Relaxed structures from a DFT study of F on O's site in amorphous In-Ga-Zn oxide (In:Ga:Zn = 3:1:1)

They can include metastable forms and reference structures, such as a clean host or a free molecule. Learned potentials proposed many of the starting structures, and made any amorphous part.

A periodic cell (Ga14In42O98Zn14), relaxed in r2SCAN:
168
Lattice="12.9744 0 0 0 12.9744 0 0 0 12.9744" pbc="T T T"
Ga 10.61 7.991 0.027
O 2.936 7.826 0.19
O 1.514 0.715 0.4
O 9.929 4.2 0.483
O 4.476 0.365 0.596
In 3.181 1.979 0.564
O 7.928 1.68 0.715
O 11.778 2.37 0.719
O 2.106 3.959 0.67
O 5.084 3.248 0.763
In 1.581 6.201 0.825
In 10.456 11.725 0.788
O 12.67 5.342 1.044
O 5.956 7.491 1.039
Zn 5.167 5.315 1.092
O 12.376 10.662 1.111
In 1.021 11.969 1.296
In 9.831 2.202 1.397
In 6.383 9.716 1.406
Zn 9.017 5.526 1.501
O 2.485 10.595 1.552
O 7.008 5.098 1.756
Zn 4.069 7.713 1.821
O 11.051 7.956 1.802
In 6.894 3.004 1.949
O 3.492 5.903 2.013
O 9.367 10.501 2.079
O 10.282 0.264 2.299
O 6.691 11.639 2.272
In 5.207 0.031 2.43
Zn 11.839 6.285 2.454
O 0.774 7.279 2.552
In 12.703 9.104 2.558
O 3.059 1.998 2.668
O 4.542 9.325 2.682
In 2.884 4.049 2.764
Zn 6.978 6.83 2.89
O 8.833 3.124 2.996
O 8.986 6.621 3.053
O 7.214 8.857 3.158
In 8.543 12.032 3.239
O 0.458 12.654 3.185
O 5.949 1.718 3.323
Ga 3.15 10.413 3.346
In 9.346 8.868 3.493
O 3.65 12.241 3.622
Zn 11.636 0.405 3.721
O 11.393 5.114 3.903
O 1.31 9.936 3.883
In 2.075 0.752 3.99
O 1.415 4.569 4.108
O 4.48 4.14 4.21
Zn 1.4 6.48 4.218
O 11.394 8.97 4.179
Zn 5.46 8.793 4.389
In 12.603 3.626 4.622
O 6.006 6.864 4.627
O 8.383 0.514 4.676
Ga 5.049 2.489 4.721
O 9.002 10.646 4.83
In 9.168 2.442 4.931
In 9.734 5.876 4.876
O 3.115 7.154 4.872
Ga 0.37 11.206 4.949
O 11.241 1.977 4.961
O 11.66 11.893 4.958
O 0.846 1.966 5.089
O 3.794 9.956 5.147
O 3.64 1.538 5.46
In 4.417 5.726 5.548
O 9.078 7.795 5.487
Zn 4.224 12.572 5.545
O 8.579 4.393 5.739
O 1.677 12.285 5.678
In 2.123 8.732 5.824
O 0.542 7.164 5.918
Zn 7.436 10.59 5.876
O 5.992 11.96 5.935
O 6.361 2.528 6.013
In 11.644 8.267 6.056
O 6.28 9.111 6.306
In 7.267 7.269 6.361
O 0.37 9.875 6.372
In 10.286 11.441 6.415
In 7.339 0.578 6.519
In 2.145 2.868 6.481
O 11.02 6.3 6.626
O 12.965 3.714 6.779
Ga 7.123 4.014 6.785
In 12.251 1.546 6.996
O 9.057 1.828 6.989
O 3.143 4.592 6.982
O 6.009 5.53 6.999
Zn 12.943 5.662 7.021
In 4.738 10.269 7.136
O 8.402 11.717 7.268
O 10.852 9.63 7.483
O 3.744 12.163 7.465
Ga 1.941 12.582 7.461
O 3.149 9.008 7.634
O 11.701 12.549 7.697
O 1.403 1.353 7.772
O 8.028 6.786 8.265
In 12.805 10.215 8.36
O 6.592 0.797 8.508
In 10.052 6.282 8.466
O 7.27 3.594 8.584
Ga 3.202 4.856 8.817
O 1.409 11.489 8.85
O 4.1 1.786 8.874
O 12.673 5.721 8.906
O 11.527 1.998 9.011
In 9.23 2.402 8.971
O 5.734 10.743 8.99
Ga 5.761 2.593 9.209
O 10.061 4.377 9.223
Ga 2.498 8.384 9.186
In 7.716 11.925 9.217
In 4.824 12.802 9.193
In 6.526 5.739 9.332
O 3.158 6.634 9.305
Zn 10.066 9.385 9.338
O 0.698 8.57 9.446
O 4.876 4.391 9.537
O 1.835 3.884 9.617
Zn 2.332 1.967 9.693
In 12.231 3.877 9.685
O 9.209 0.31 9.785
O 10.7 7.669 9.827
In 11.256 12.892 9.81
O 8.468 10.159 10.038
O 11.56 10.745 9.954
O 0.948 0.755 10.491
In 12.636 6.956 10.562
O 5.824 7.514 10.612
Ga 1.81 12.122 10.567
O 3.467 9.007 10.673
In 5.671 9.604 10.753
O 3.607 12.223 10.763
O 6.51 12.488 10.949
O 6.183 2.395 11.022
O 9.191 2.574 11.089
O 7.539 5.432 11.127
In 3.727 6.89 11.347
In 9.386 4.635 11.392
O 11.451 5.182 11.396
O 3.28 2.786 11.554
O 0.15 3.283 11.6
O 1.653 5.94 11.646
In 7.887 1.022 11.702
Ga 1.871 4.069 11.658
Ga 5.023 3.557 11.822
In 12.304 10.22 11.847
Ga 8.634 10.451 11.851
O 1.296 10.948 11.91
O 11.683 12.554 12.017
O 4.824 5.367 12.15
Zn 5.034 12.286 12.169
In 12.877 1.301 12.275
In 7.152 7.112 12.307
O 12.368 8.129 12.259
O 7.306 9.311 12.406
O 10.262 9.756 12.422
O 8.8 12.135 12.521
In 2.946 9.839 12.628
O 4.967 10.353 12.662
O 9.192 6.841 12.851
Ga 11.858 4.143 12.967

A periodic cell (FGa14In42O97Zn14, charge +1), relaxed in r2SCAN:
168
Lattice="12.9744 0 0 0 12.9744 0 0 0 12.9744" pbc="T T T"
Ga 11.892 4.137 0.036
Ga 10.575 7.986 0.002
O 2.988 7.773 0.239
O 1.522 0.745 0.44
O 4.529 0.326 0.537
In 3.25 1.936 0.521
O 9.964 4.216 0.524
O 7.945 1.663 0.732
O 11.791 2.345 0.714
O 5.166 3.2 0.758
O 2.143 3.856 0.763
In 10.396 11.714 0.776
In 1.628 6.157 0.887
O 12.723 5.298 1.113
O 5.979 7.479 1.094
O 12.334 10.722 1.1
Zn 5.138 5.219 1.175
In 1.025 11.979 1.278
In 9.85 2.195 1.379
In 6.36 9.727 1.436
Zn 9.005 5.525 1.517
O 2.412 10.535 1.556
O 7.007 5.058 1.817
O 11.01 7.979 1.775
Zn 4.101 7.632 1.863
In 6.944 2.966 2.008
O 3.48 5.809 2.121
O 9.309 10.5 2.083
O 10.223 0.239 2.292
O 6.636 11.664 2.32
In 5.141 0.088 2.428
Zn 11.828 6.336 2.413
O 0.754 7.41 2.449
In 12.628 9.181 2.537
O 3.346 1.843 2.626
O 4.489 9.28 2.727
In 2.828 3.869 2.834
Zn 6.959 6.834 2.893
O 8.904 3.067 3.042
O 8.965 6.634 3.058
O 7.173 8.868 3.2
O 0.469 12.704 3.166
Ga 3.093 10.378 3.341
In 8.495 12.043 3.256
O 6.049 1.667 3.41
In 9.307 8.869 3.499
Zn 11.621 0.331 3.646
F 1.185 5.018 3.631
O 3.6 12.193 3.579
In 2.1 0.779 3.937
O 11.384 5.148 3.868
O 1.256 9.947 3.896
Zn 1.424 6.887 4.136
O 11.357 8.919 4.171
O 4.344 4.053 4.317
O 1.45 2.711 4.406
Zn 5.417 8.777 4.407
In 12.587 3.66 4.521
O 5.968 6.83 4.621
O 8.523 0.485 4.812
Ga 5.04 2.416 4.755
O 8.961 10.638 4.83
O 11.452 1.918 4.858
In 9.722 5.874 4.87
O 3.13 7.223 4.932
O 11.623 11.849 4.925
In 9.317 2.416 4.969
Ga 0.354 11.229 4.959
O 3.718 10.03 5.204
O 3.644 1.448 5.5
O 9.05 7.776 5.504
Zn 4.117 12.424 5.512
In 4.382 5.717 5.559
O 1.593 12.415 5.636
O 8.62 4.346 5.752
O 0.538 7.197 5.91
In 2.113 8.789 5.939
Zn 7.399 10.542 5.872
O 5.934 11.907 5.91
O 6.405 2.496 6.02
In 11.626 8.277 6.065
In 7.23 7.255 6.345
O 6.224 9.082 6.303
O 0.365 9.93 6.401
In 10.24 11.46 6.401
In 7.241 0.511 6.456
In 2.132 2.847 6.455
O 0.011 3.699 6.607
O 11.029 6.288 6.611
Ga 7.124 4.025 6.757
O 9.685 1.902 7.033
O 3.076 4.612 6.979
O 5.992 5.5 6.983
Zn 12.944 5.645 6.996
In 11.902 1.598 7.128
In 4.72 10.261 7.179
O 8.348 11.734 7.255
Ga 1.861 12.644 7.447
O 10.817 9.634 7.469
O 3.661 12.153 7.472
O 1.191 1.384 7.591
O 3.162 8.992 7.712
O 11.607 12.511 7.757
O 7.997 6.768 8.242
O 6.589 0.799 8.437
In 10.009 6.253 8.42
In 12.742 10.27 8.371
O 7.325 3.54 8.535
O 4.102 1.787 8.838
Ga 3.183 4.854 8.818
O 1.337 11.552 8.845
O 12.738 5.694 8.895
In 9.261 2.446 9.034
O 5.723 10.734 8.999
O 11.569 1.983 9.232
Ga 5.774 2.595 9.173
Ga 2.463 8.361 9.241
In 7.696 11.924 9.215
In 4.812 12.797 9.161
O 10.107 4.398 9.268
In 6.517 5.749 9.337
O 3.135 6.617 9.343
Zn 10.025 9.36 9.317
O 0.661 8.592 9.438
O 4.891 4.387 9.493
O 1.844 3.864 9.642
O 9.142 0.356 9.788
Zn 2.437 1.994 9.788
In 12.286 3.892 9.771
O 10.654 7.637 9.784
In 11.161 12.853 9.87
O 8.439 10.149 10.023
O 11.492 10.711 9.98
O 1.103 0.798 10.536
In 12.575 6.982 10.513
O 5.808 7.494 10.609
Ga 1.834 12.105 10.561
O 3.442 8.972 10.717
O 3.633 12.156 10.73
In 5.642 9.579 10.763
O 6.495 12.521 10.906
O 6.211 2.399 10.977
O 9.19 2.61 11.148
O 7.541 5.415 11.114
In 9.413 4.679 11.432
O 11.495 5.199 11.437
In 3.74 6.849 11.381
O 3.358 2.832 11.561
In 7.873 1.038 11.705
O 0.2 3.299 11.667
Ga 1.918 4.053 11.708
O 1.733 5.896 11.724
Ga 5.12 3.57 11.845
Ga 8.602 10.421 11.839
In 12.292 10.222 11.852
O 1.293 10.944 11.912
O 11.686 12.569 11.993
Zn 5.053 12.219 12.134
O 4.91 5.374 12.205
O 12.33 8.127 12.228
In 12.906 1.298 12.253
In 7.105 7.069 12.326
O 7.279 9.286 12.411
O 10.234 9.756 12.426
O 8.779 12.122 12.476
In 2.923 9.786 12.66
O 4.948 10.313 12.689
O 9.174 6.808 12.828

A periodic cell (FGa14In42O97Zn14, charge +1), relaxed in HSE06:
168
Lattice="12.9744 0 0 0 12.9744 0 0 0 12.9744" pbc="T T T"
Ga 11.892 4.143 0.03
Ga 10.577 8.022 0.005
O 2.992 7.782 0.242
O 4.528 0.33 0.545
O 1.49 0.726 0.452
In 3.218 1.906 0.548
O 9.966 4.233 0.522
O 7.96 1.708 0.71
O 11.762 2.343 0.665
O 5.169 3.192 0.798
O 2.144 3.816 0.787
In 10.387 11.705 0.801
In 1.646 6.146 0.904
O 12.742 5.294 1.1
O 5.996 7.48 1.079
O 12.333 10.725 1.108
Zn 5.172 5.227 1.157
In 1.013 11.975 1.315
In 9.853 2.202 1.385
In 6.349 9.732 1.437
Zn 8.99 5.554 1.497
O 2.413 10.553 1.546
O 7.019 5.047 1.844
Zn 4.113 7.632 1.849
O 11.057 7.968 1.751
In 6.955 2.96 2.022
O 3.496 5.798 2.101
O 9.337 10.501 2.129
O 10.22 0.236 2.293
O 6.65 11.667 2.315
In 5.143 0.072 2.426
Zn 11.852 6.323 2.413
O 0.767 7.41 2.456
In 12.615 9.169 2.549
O 3.33 1.835 2.639
O 4.482 9.286 2.719
In 2.845 3.862 2.822
Zn 6.97 6.841 2.899
O 8.905 3.029 3.052
O 8.982 6.651 3.06
O 7.167 8.88 3.19
O 0.479 12.716 3.184
Ga 3.081 10.377 3.333
In 8.498 12.032 3.278
O 6.03 1.66 3.394
In 9.284 8.871 3.537
F 1.203 4.999 3.625
O 3.603 12.188 3.572
Zn 11.62 0.322 3.657
O 11.396 5.153 3.89
O 1.236 9.958 3.872
In 2.104 0.781 3.954
Zn 1.397 6.868 4.157
O 11.336 8.86 4.171
O 4.328 4.036 4.319
O 1.438 2.702 4.417
Zn 5.409 8.793 4.403
In 12.581 3.65 4.523
O 5.925 6.846 4.596
Ga 5.032 2.4 4.75
O 8.512 0.481 4.83
O 11.448 1.922 4.845
In 9.721 5.877 4.865
O 8.955 10.638 4.855
O 11.63 11.826 4.927
In 9.325 2.405 4.979
O 3.102 7.202 4.96
Ga 0.366 11.228 4.961
O 3.7 10.022 5.205
O 3.641 1.439 5.503
In 4.366 5.701 5.538
O 8.989 7.74 5.51
Zn 4.095 12.397 5.514
O 1.616 12.398 5.635
O 8.622 4.342 5.738
O 0.527 7.203 5.928
Zn 7.407 10.53 5.923
O 5.92 11.887 5.921
O 6.41 2.476 6
In 2.122 8.774 5.959
In 11.646 8.285 6.071
In 7.173 7.233 6.324
O 6.208 9.078 6.313
In 7.207 0.489 6.445
In 2.116 2.858 6.443
O 0.389 9.927 6.399
In 10.246 11.476 6.406
O 12.97 3.704 6.596
O 11.005 6.317 6.625
Ga 7.121 4.008 6.739
O 5.982 5.47 6.916
O 9.739 1.952 7.035
O 3.064 4.601 6.979
Zn 12.906 5.645 7.019
In 11.91 1.627 7.144
In 4.715 10.253 7.192
O 8.356 11.744 7.266
O 10.845 9.657 7.447
Ga 1.86 12.654 7.443
O 1.177 1.386 7.545
O 3.655 12.141 7.485
O 3.167 8.982 7.723
O 11.587 12.545 7.749
O 7.924 6.751 8.224
O 6.588 0.775 8.425
In 9.916 6.237 8.381
In 12.766 10.258 8.366
O 7.335 3.516 8.511
Ga 3.193 4.852 8.814
O 1.315 11.579 8.84
O 4.134 1.775 8.865
O 12.802 5.667 8.927
In 9.276 2.457 9.021
O 5.72 10.727 9.012
Ga 5.788 2.605 9.184
Ga 2.469 8.331 9.246
In 7.698 11.947 9.221
In 4.818 12.789 9.151
O 11.585 1.995 9.25
O 10.11 4.413 9.255
Zn 10.032 9.388 9.291
O 4.916 4.395 9.438
In 6.501 5.755 9.37
O 3.159 6.606 9.363
O 0.663 8.566 9.385
O 1.897 3.858 9.673
O 10.61 7.63 9.694
O 9.149 0.372 9.781
Zn 2.489 1.998 9.837
In 12.273 3.9 9.796
In 11.152 12.851 9.85
O 8.47 10.195 10.024
O 11.512 10.711 9.958
In 12.491 7.016 10.445
O 1.151 0.802 10.558
O 5.804 7.51 10.634
Ga 1.843 12.098 10.559
O 3.428 8.953 10.726
O 3.644 12.139 10.709
In 5.592 9.583 10.767
O 6.512 12.542 10.917
O 6.229 2.425 10.983
O 9.175 2.622 11.119
O 7.6 5.492 11.093
In 9.415 4.663 11.431
O 11.482 5.197 11.43
In 3.75 6.832 11.405
O 3.373 2.808 11.605
In 7.888 1.051 11.704
O 0.21 3.304 11.669
Ga 1.935 4.038 11.721
O 1.812 5.866 11.777
In 12.278 10.265 11.85
Ga 8.597 10.458 11.837
Ga 5.124 3.529 11.904
O 1.294 10.918 11.884
O 11.7 12.572 11.956
O 12.285 8.16 12.145
Zn 5.046 12.229 12.128
In 12.91 1.296 12.236
O 4.943 5.347 12.181
In 7.136 7.128 12.312
O 7.269 9.331 12.41
O 10.227 9.794 12.441
O 8.798 12.146 12.491
In 2.909 9.78 12.663
O 4.928 10.317 12.681
O 9.17 6.861 12.849

A periodic cell (Ga14In42O98Zn14), relaxed in HSE06:
168
Lattice="12.9744 0 0 0 12.9744 0 0 0 12.9744" pbc="T T T"
Ga 10.606 8.029 0.029
O 2.945 7.82 0.198
O 1.479 0.712 0.431
O 9.928 4.221 0.483
O 4.469 0.359 0.595
In 3.161 1.957 0.582
O 7.946 1.721 0.695
O 11.747 2.365 0.664
O 2.113 3.924 0.691
O 5.098 3.232 0.789
In 1.604 6.174 0.841
In 10.445 11.723 0.811
O 12.689 5.335 1.03
O 5.979 7.493 1.033
Zn 5.188 5.3 1.087
O 12.373 10.676 1.117
In 1.012 11.97 1.33
In 9.836 2.209 1.399
In 6.367 9.72 1.409
Zn 8.999 5.563 1.478
O 2.478 10.608 1.548
O 7.016 5.082 1.786
Zn 4.085 7.697 1.81
O 11.096 7.943 1.773
In 6.911 2.995 1.963
O 3.507 5.88 2.009
O 9.395 10.506 2.128
O 10.289 0.268 2.299
O 6.696 11.643 2.268
In 5.203 0.025 2.418
Zn 11.873 6.272 2.455
O 0.787 7.293 2.538
In 12.684 9.098 2.568
O 3.071 1.985 2.674
O 4.527 9.323 2.678
In 2.875 4.03 2.765
Zn 6.984 6.838 2.894
O 8.842 3.08 3.011
O 8.995 6.644 3.053
O 7.202 8.873 3.154
O 0.472 12.66 3.208
O 5.95 1.702 3.311
Ga 3.138 10.409 3.342
In 8.538 12.018 3.263
In 9.316 8.871 3.536
O 3.66 12.231 3.618
Zn 11.633 0.388 3.74
O 11.388 5.113 3.915
O 1.291 9.942 3.867
In 2.092 0.751 3.997
O 1.375 4.6 4.03
O 4.448 4.11 4.224
Zn 1.397 6.498 4.219
O 11.368 8.889 4.178
Zn 5.443 8.801 4.386
In 12.613 3.636 4.623
O 5.966 6.87 4.604
O 8.414 0.498 4.696
Ga 5.056 2.469 4.715
In 9.194 2.428 4.943
In 9.732 5.883 4.87
O 3.106 7.145 4.907
O 8.989 10.638 4.857
Ga 0.384 11.212 4.947
O 11.657 11.846 4.946
O 0.9 2.02 5.048
O 11.269 1.973 4.986
O 3.772 9.957 5.153
O 3.658 1.518 5.468
In 4.403 5.704 5.53
O 9.014 7.756 5.498
Zn 4.231 12.55 5.545
O 8.604 4.385 5.738
O 1.671 12.3 5.679
In 2.132 8.723 5.848
O 0.542 7.166 5.936
Zn 7.436 10.586 5.93
O 6.383 2.513 5.988
O 5.999 11.962 5.963
In 11.678 8.273 6.065
In 7.205 7.252 6.34
O 6.257 9.109 6.311
O 0.396 9.877 6.371
In 10.291 11.453 6.416
In 7.351 0.576 6.525
In 2.159 2.85 6.482
O 11.006 6.33 6.64
O 12.951 3.71 6.762
Ga 7.131 3.999 6.765
O 6.001 5.498 6.94
In 12.244 1.586 7.031
O 9.049 1.841 6.996
O 3.125 4.577 6.979
Zn 12.915 5.66 7.046
In 4.731 10.26 7.151
O 8.42 11.725 7.29
O 10.883 9.651 7.461
O 3.735 12.146 7.469
Ga 1.938 12.591 7.457
O 3.153 9.002 7.65
O 11.664 12.601 7.684
O 1.392 1.357 7.753
O 7.95 6.783 8.247
In 9.946 6.273 8.417
In 12.828 10.196 8.359
O 6.593 0.783 8.504
O 7.271 3.591 8.566
Ga 3.205 4.854 8.811
O 1.381 11.513 8.842
O 4.121 1.777 8.882
O 12.769 5.683 8.943
O 11.528 2.014 9.04
In 9.229 2.416 8.965
O 5.73 10.735 9.005
Ga 5.764 2.605 9.216
O 10.062 4.394 9.204
Ga 2.503 8.352 9.194
In 7.712 11.939 9.228
In 4.831 12.798 9.171
In 6.509 5.731 9.35
O 3.18 6.623 9.32
Zn 10.074 9.404 9.312
O 0.699 8.543 9.398
O 4.891 4.397 9.491
O 1.884 3.872 9.643
Zn 2.37 1.97 9.72
In 12.209 3.889 9.717
O 10.667 7.653 9.728
O 9.202 0.327 9.787
In 11.224 12.882 9.792
O 11.575 10.746 9.931
O 8.502 10.2 10.043
O 1.012 0.762 10.518
In 12.559 6.987 10.501
O 5.812 7.528 10.633
Ga 1.823 12.11 10.561
O 3.445 8.982 10.687
O 3.622 12.203 10.729
In 5.614 9.602 10.759
O 6.195 2.416 11.021
O 6.529 12.505 10.963
O 9.166 2.592 11.063
O 7.594 5.507 11.096
In 9.382 4.626 11.393
O 11.434 5.181 11.389
In 3.729 6.862 11.368
O 3.299 2.771 11.589
O 0.157 3.289 11.6
In 7.894 1.034 11.702
Ga 1.888 4.056 11.666
O 1.722 5.915 11.689
In 12.287 10.268 11.845
Ga 5.03 3.524 11.873
Ga 8.624 10.485 11.853
O 1.298 10.926 11.885
O 11.689 12.561 11.976
O 4.866 5.346 12.135
O 12.317 8.167 12.172
Zn 5.021 12.287 12.153
In 12.885 1.298 12.256
In 7.164 7.161 12.29
O 7.288 9.354 12.406
O 10.252 9.798 12.441
O 8.817 12.159 12.537
In 2.924 9.821 12.64
O 4.937 10.351 12.656
O 9.179 6.898 12.866
Ga 11.857 4.148 12.962

A periodic cell (FGa14In42O97Zn14, charge -1), relaxed in r2SCAN:
168
Lattice="12.9744 0 0 0 12.9744 0 0 0 12.9744" pbc="T T T"
Ga 10.596 7.995 0.022
O 11.463 2.301 0.159
O 2.958 7.829 0.241
O 1.438 0.869 0.513
O 4.34 0.356 0.603
In 3.19 2.105 0.626
O 2.137 4.012 0.645
O 9.923 4.27 0.591
O 5.192 3.194 0.719
O 8.002 1.68 0.799
In 10.456 11.721 0.816
In 1.619 6.158 0.882
O 12.689 5.261 1.064
O 5.986 7.565 1.105
O 12.383 10.696 1.139
Zn 5.062 5.155 1.206
In 1.01 12.049 1.3
In 6.365 9.763 1.43
In 9.932 2.242 1.522
Zn 8.985 5.599 1.539
O 2.449 10.651 1.566
O 6.97 5.11 1.807
O 11.048 7.94 1.792
Zn 4.093 7.668 1.883
In 6.966 3.013 2
O 3.501 5.87 2.088
O 9.311 10.502 2.077
O 10.264 0.235 2.326
O 6.665 11.704 2.275
In 5.175 0.106 2.408
Zn 11.856 6.271 2.423
O 0.766 7.271 2.567
In 12.7 9.097 2.559
O 3.181 2.119 2.703
O 4.504 9.344 2.683
F 11.887 2.471 2.816
Zn 6.923 6.878 2.895
O 8.877 3.132 3.116
In 2.534 4.106 3.107
O 8.932 6.68 3.091
O 7.173 8.929 3.219
In 8.528 12.069 3.242
O 0.492 12.706 3.225
Ga 3.13 10.448 3.343
O 5.982 1.733 3.362
In 9.312 8.903 3.516
O 3.642 12.276 3.627
Zn 11.656 0.497 3.716
O 1.296 9.964 3.889
In 2.103 0.85 3.966
O 11.431 5.242 3.987
Zn 1.379 6.298 4.202
O 11.367 9.007 4.171
O 4.379 4.151 4.3
Zn 5.45 8.849 4.397
O 1.344 2.692 4.611
In 12.473 3.594 4.577
O 8.438 0.516 4.738
Ga 5.014 2.506 4.722
O 5.984 6.907 4.653
O 8.973 10.674 4.84
In 9.7 5.904 4.895
O 3.047 7.13 4.861
Ga 0.351 11.264 4.915
O 11.635 11.938 4.949
In 9.235 2.432 5.035
O 3.77 9.977 5.154
O 11.331 1.907 5.267
O 3.644 1.521 5.511
O 9.069 7.824 5.52
Zn 4.226 12.585 5.539
In 4.407 5.771 5.569
O 1.58 12.434 5.649
O 8.611 4.4 5.811
In 2.077 8.723 5.789
O 0.511 7.143 5.866
Zn 7.419 10.615 5.904
O 6.352 2.548 6.017
In 11.628 8.267 6.035
O 5.978 11.979 5.974
O 6.261 9.139 6.337
In 7.252 7.308 6.384
O 0.364 9.918 6.357
In 10.269 11.457 6.407
In 7.33 0.597 6.536
In 2.144 2.902 6.558
O 0 3.687 6.748
O 11 6.313 6.654
Ga 7.1 4.038 6.784
O 3.141 4.646 7.01
O 6.008 5.564 7.018
Zn 12.91 5.641 7.005
O 9.063 1.82 7.074
In 4.695 10.27 7.145
In 12.107 1.557 7.219
O 8.393 11.733 7.299
O 3.684 12.164 7.45
Ga 1.886 12.608 7.439
O 10.834 9.626 7.467
O 3.114 8.996 7.619
O 1.277 1.363 7.67
O 11.618 12.514 7.795
O 8.017 6.832 8.292
In 12.771 10.219 8.349
O 6.572 0.808 8.518
In 10.03 6.284 8.485
O 7.25 3.62 8.583
O 4.096 1.817 8.813
Ga 3.228 4.904 8.836
O 1.371 11.506 8.83
O 12.694 5.715 8.911
In 9.164 2.441 9.045
O 5.711 10.759 8.993
In 4.802 12.815 9.146
O 11.483 1.978 9.199
Ga 5.76 2.606 9.209
O 10.056 4.387 9.248
Ga 2.501 8.402 9.201
In 7.68 11.932 9.243
O 3.197 6.671 9.336
Zn 10.047 9.364 9.332
In 6.522 5.778 9.351
O 0.696 8.582 9.438
O 1.889 3.912 9.615
O 4.892 4.415 9.578
In 12.196 3.908 9.742
Zn 2.464 2.033 9.823
O 10.7 7.661 9.839
O 9.129 0.343 9.854
In 11.121 12.803 9.89
O 8.475 10.177 10.048
O 11.531 10.679 9.966
O 1.119 0.786 10.484
Ga 1.845 12.092 10.536
In 12.653 6.974 10.561
O 5.806 7.549 10.637
O 3.448 9.037 10.698
O 3.639 12.203 10.723
In 5.648 9.648 10.789
O 6.159 2.365 11.009
O 6.517 12.477 11.001
O 9.047 2.653 11.113
O 7.511 5.45 11.149
O 11.424 5.207 11.417
In 3.731 6.913 11.394
In 9.358 4.671 11.485
O 3.327 2.838 11.569
O 0.218 3.338 11.569
Ga 1.904 4.13 11.663
O 1.654 6.002 11.658
In 7.88 1.034 11.78
Ga 5.081 3.601 11.816
In 12.312 10.233 11.866
Ga 8.628 10.454 11.868
O 1.315 10.971 11.913
O 11.75 12.491 11.98
In 12.93 1.303 12.149
O 4.856 5.405 12.225
Zn 5.006 12.338 12.175
O 12.356 8.142 12.258
In 7.087 7.109 12.353
O 7.28 9.338 12.413
O 10.256 9.766 12.447
O 8.84 12.144 12.519
In 2.937 9.839 12.683
O 4.945 10.394 12.692
O 9.158 6.862 12.847
Ga 11.845 4.127 12.936
